Relaxed surfaces of DyYGaAlO6 (P-1)

Miller indices refer to the conventional cell with roughly a = 5.2 Å, b = 5.4 Å, c = 7.5 Å, alpha = 90.0°, beta = 89.8°, gamma = 90.0°. A slab's termination, or an adsorbate's site, needn't be the most stable one. Unless it was free, the lattice is the bulk crystal's, which may come from another functional.

A (1-12) slab (8 Al, 8 Dy, 8 Ga, 48 O and 8 Y atoms), relaxed in r2SCAN:
80
Lattice="7.5275 0 0 0.3113 10.5967 0 0 0 25.6287" pbc="T T F"
O 7.594 3.474 7.857
O 3.987 6.959 7.926
O 0.295 8.767 7.889
O 3.509 1.66 7.989
O 5.697 10.386 8.332
Y 5.766 8.073 8.612
Dy 2.144 7.989 8.749
Ga 7.506 5.021 8.848
Y 1.651 2.416 8.913
Dy 5.368 2.574 8.865
O 5.49 4.815 8.871
Al 3.773 5.462 8.934
O 1.843 5.727 8.883
Ga 7.539 10.348 8.879
Al 3.686 0.148 8.976
O 2.08 10.53 9.161
O 7.17 1.489 9.759
O 3.3 3.758 9.801
O 4.1 9.023 9.824
O 7.033 6.727 9.92
O 4.164 1.098 10.43
O 0.24 4.117 10.535
O 7.234 9.422 10.531
O 3.956 6.251 10.565
O 1.818 7.871 10.968
Y 1.949 5.401 11.286
O 1.692 2.037 11.423
Ga 3.597 2.609 11.447
Dy 5.851 5.348 11.358
Al 7.393 2.542 11.468
O 5.553 3.096 11.465
Ga 3.726 7.912 11.509
Al 7.502 7.851 11.486
Dy 1.626 10.409 11.547
Y 5.553 10.313 11.762
O 5.652 7.883 12.005
O 6.951 0.991 12.477
O 0.258 6.281 12.486
O 3.488 9.579 12.49
O 3.149 4.09 12.642
O 0.449 8.987 12.987
O 0.11 3.498 13.139
O 3.339 6.796 13.142
O 3.863 1.489 13.151
O 5.473 5.194 13.624
Y 5.573 2.764 13.867
Dy 1.972 2.668 14.082
Al 3.623 5.226 14.143
Ga 7.4 5.165 14.12
O 1.595 0.443 14.205
O 5.573 9.981 14.164
Al 3.733 10.535 14.161
Ga 7.528 10.468 14.182
Y 1.649 7.676 14.343
Dy 5.274 7.729 14.271
O 1.78 5.207 14.661
O 3.891 3.655 15.098
O 7.169 6.826 15.063
O 3.358 8.96 15.093
O 6.65 1.382 15.199
O 4.092 6.351 15.708
O 7.025 4.054 15.805
O 0.298 9.319 15.828
O 3.644 0.991 15.869
O 1.518 2.547 16.468
Y 1.635 0.065 16.715
Al 7.128 2.333 16.653
Ga 3.587 2.729 16.75
O 1.755 7.35 16.746
Al 7.352 7.616 16.694
Ga 3.619 8.057 16.781
O 5.635 8.262 16.757
Dy 5.757 10.503 16.764
Dy 1.454 5.088 16.88
Y 5.36 5.004 17.017
O 5.428 2.691 17.297
O 7.305 0.821 17.64
O 3.303 4.31 17.74
O 7.138 6.118 17.703
O 3.532 9.603 17.772

A (112) slab (8 Al, 8 Dy, 8 Ga, 48 O and 8 Y atoms), relaxed in r2SCAN:
80
Lattice="7.532 0 0 -0.311 10.5934 0 0 0 25.6238" pbc="T T F"
O 3.697 1.665 7.922
O 7.398 3.47 7.888
O -0.233 8.771 7.854
O 3.864 6.962 7.981
O 1.988 5.088 8.328
Dy 1.923 2.776 8.633
Y 5.546 2.695 8.727
Y 1.997 7.868 8.829
Ga -0.138 10.316 8.846
Al 3.912 0.166 8.93
O 5.843 0.431 8.88
Ga 0.147 5.051 8.877
Dy 5.72 7.712 8.932
O 1.883 10.11 8.857
Al 3.686 5.452 8.973
O 5.607 5.243 9.149
O 3.581 3.735 9.826
O 0.205 6.789 9.755
O 4.082 9.063 9.804
O 0.651 1.429 9.921
O 3.21 6.401 10.426
O 0.456 4.124 10.526
O 7.131 9.415 10.533
O 3.726 0.961 10.557
O 5.869 2.572 10.961
Dy 5.736 0.116 11.28
Y 1.836 0.053 11.358
O 5.685 7.336 11.409
Ga 3.771 7.913 11.442
Al 0.179 2.557 11.486
Ga 3.963 2.619 11.505
Y 6.058 5.112 11.547
Al -0.019 7.844 11.468
O 1.819 8.398 11.482
Dy 2.132 5.02 11.759
O 2.033 2.594 11.999
O 7.422 0.992 12.491
O 4.198 4.284 12.488
O 0.423 6.295 12.479
O 4.229 9.394 12.636
O 7.235 3.69 12.988
O 4.353 1.499 13.132
O 3.509 6.79 13.145
O 7.266 8.8 13.136
O 1.899 10.491 13.625
Dy 1.8 8.064 13.865
O 2.113 4.686 14.142
Y 5.406 7.972 14.076
Ga -0.031 10.465 14.119
Al 3.754 10.527 14.138
Ga 0.161 5.171 14.182
Al 3.951 5.241 14.156
O 5.779 5.748 14.214
Y 2.407 2.438 14.266
Dy 6.039 2.375 14.344
O 5.595 10.512 14.663
O 0.517 1.53 15.066
O 4.333 3.669 15.091
O 3.476 8.961 15.098
O 0.722 6.683 15.198
O 3.592 1.062 15.703
O 7.382 4.021 15.82
O 0.351 9.349 15.798
O 3.727 6.295 15.869
O 5.857 7.841 16.475
O 5.932 2.06 16.744
Al 0.331 2.325 16.694
Dy 5.744 5.372 16.692
Al 0.246 7.633 16.651
Ga 3.785 8.033 16.747
Ga 4.07 2.768 16.778
O 2.049 2.974 16.766
Y 1.936 5.216 16.795
Y 5.918 10.39 16.897
Dy 2.01 10.308 16.991
O 1.944 7.997 17.296
O 0.068 6.122 17.643
O 0.546 0.825 17.702
O 4.066 9.614 17.736
O 4.165 4.313 17.77

A (-112) slab (8 Al, 8 Dy, 8 Ga, 48 O and 8 Y atoms), relaxed in r2SCAN:
80
Lattice="7.5275 0 0 -0.3171 10.5922 0 0 0 25.5287" pbc="T T F"
O 3.982 0.874 7.787
O 0.115 4.347 7.874
O 3.514 6.175 7.868
O -0.022 9.677 7.904
O 5.493 8.083 8.3
Y 5.466 10.401 8.547
Dy 1.816 10.499 8.697
O 1.756 2.167 8.828
Ga 3.777 2.438 8.822
O 5.572 3.091 8.821
Dy 5.393 5.326 8.811
Al -0.022 2.882 8.861
Y 1.653 5.465 8.866
Ga 3.683 7.747 8.882
Al 7.248 8.154 8.879
O 1.668 7.97 9.103
O 7.172 6.442 9.662
O 7.031 1.209 9.812
O 3.301 4.169 9.82
O 3.801 9.506 9.809
O 4.161 6.714 10.397
O 3.962 1.574 10.529
O 0.227 3.707 10.468
O 6.931 8.998 10.459
O 1.897 0.004 10.926
Y 1.975 2.476 11.232
Dy 5.831 2.524 11.318
Ga 7.506 0.04 11.438
O 5.48 4.764 11.435
Ga -0.137 5.34 11.423
Al 3.611 5.269 11.399
O 1.766 5.849 11.381
Al 3.415 10.564 11.445
Dy 1.322 8.067 11.518
Y 5.225 8.148 11.692
O 5.263 10.589 11.937
O 3.184 8.944 12.375
O 0.269 1.652 12.493
O 3.156 3.832 12.538
O 6.942 6.924 12.497
O 3.337 1.02 13.036
O 3.875 6.34 13.032
O 0.134 9.432 12.991
O 0.106 4.32 13.153
O 5.554 2.675 13.592
Y 5.592 5.116 13.837
Dy 1.968 5.198 14.011
Ga 3.628 2.632 14.091
Al 7.402 2.701 14.083
O 1.524 7.416 14.148
Ga 3.427 7.924 14.106
Al 7.206 7.996 14.13
O 5.337 8.501 14.094
Dy 5.303 0.148 14.21
Y 1.632 0.196 14.297
O 1.71 2.668 14.602
O 7.173 1.099 14.999
O 3.886 4.266 15.07
O 6.656 6.55 15.132
O 3.063 9.558 15.061
O 4.103 1.463 15.717
O 7.016 3.758 15.72
O -0.011 9.096 15.709
O 3.645 6.822 15.867
O 1.622 5.295 16.426
Al 3.569 5.111 16.649
Ga 7.134 5.517 16.646
Ga 7.357 0.234 16.707
O 1.85 0.506 16.7
Y 1.637 7.8 16.662
Dy 5.424 7.938 16.718
O 5.245 10.173 16.708
Al 3.312 10.383 16.668
Dy 1.474 2.765 16.832
Y 5.351 2.863 16.981
O 5.324 5.182 17.229
O 3.311 3.587 17.625
O 7.152 1.798 17.742
O 7.303 7.089 17.661
O 3.174 8.918 17.655

A (010) slab (4 Al, 4 Dy, 4 Ga, 24 O and 4 Y atoms), relaxed in r2SCAN with the first 16 atoms held:
40
Lattice="5.2121 0 0 0.0043 7.4572 0 0 0 25.7293" pbc="T T F"
Y 2.683 1.866 11.17
O 4.715 5.556 11.35
Ga 5.209 0 11.504
Al 5.211 3.729 11.504
O 0.495 1.901 11.658
Y 2.526 5.591 11.838
O 3.62 0.38 12.625
O 3.675 3.36 12.573
O 1.013 4.104 13.104
O 1.068 7.094 13.156
Dy 5.126 1.863 13.886
O 3.105 5.63 14.066
Al 2.601 0 14.221
Ga 2.603 3.729 14.221
O 2.102 1.827 14.376
Dy 0.08 5.594 14.556
O 0.895 3.859 7.87
O 0.95 7.303 7.928
Dy 0.127 1.844 8.483
O 3.094 5.645 8.591
O 2.307 1.815 8.844
Ga 2.49 3.841 8.863
Al 2.477 7.36 8.908
Dy 0.036 5.594 9.012
O 4.122 0.347 9.806
O 4.16 3.354 9.859
O 1.545 4.067 10.509
O 1.61 7.117 10.482
O 4.15 0.331 15.213
O 4.215 3.396 15.239
O 1.513 4.074 15.915
O 1.551 7.083 15.861
Y 2.629 1.865 16.724
Al 5.075 3.633 16.815
Ga 5.087 0.108 16.859
O 4.925 5.544 16.891
O 0.471 1.916 17.137
Y 2.728 5.572 17.237
O 3.546 3.579 17.795
O 3.49 0.125 17.855
